Relaxed crystal structures

LiI·H2O (Cmcm), relaxed in r2SCAN:
{"group": "Cmcm", "cell": {"a": 8.733, "b": 8.486, "c": 8.383}, "sites": [["Li", "4a", 0, 0, 0], ["Li", "4c", 0, 0.289, 0.25], ["O", "8f", 0, 0.2447, 0.0074], ["H", "16h", 0.0874, 0.2914, 0.5478], ["I", "8g", 0.2508, 0.0271, 0.25]]}

Li4CaCdO4 (P2/m), relaxed in r2SCAN:
{"group": "P2/m", "cell": {"a": 5.68, "b": 3.301, "c": 5.454, "beta": 89.94}, "sites": [["Ca", "1a", 0, 0, 0], ["Cd", "1e", 0.5, 0.5, 0], ["O", "2m", 0.3326, 0, 0.2621], ["O", "2n", 0.8349, 0.5, 0.2589], ["Li", "2m", 0.3372, 0, 0.6254], ["Li", "2n", 0.8285, 0.5, 0.617]]}

Li2CaO2 (P-3m1), relaxed in r2SCAN:
{"group": "P-3m1", "cell": {"a": 3.33, "c": 21.621}, "sites": [["Ca", "2d", "1/3", "2/3", 0.9353], ["Ca", "2c", 0, 0, 0.194], ["O", "1a", 0, 0, 0], ["O", "2d", "1/3", "2/3", 0.1294], ["O", "2d", "1/3", "2/3", 0.7415], ["O", "2d", "1/3", "2/3", 0.3797], ["O", "1b", 0, 0, 0.5], ["Li", "2d", "1/3", "2/3", 0.6506], ["Li", "2d", "1/3", "2/3", 0.2902], ["Li", "2d", "1/3", "2/3", 0.47], ["Li", "2c", 0, 0, 0.4097]]}
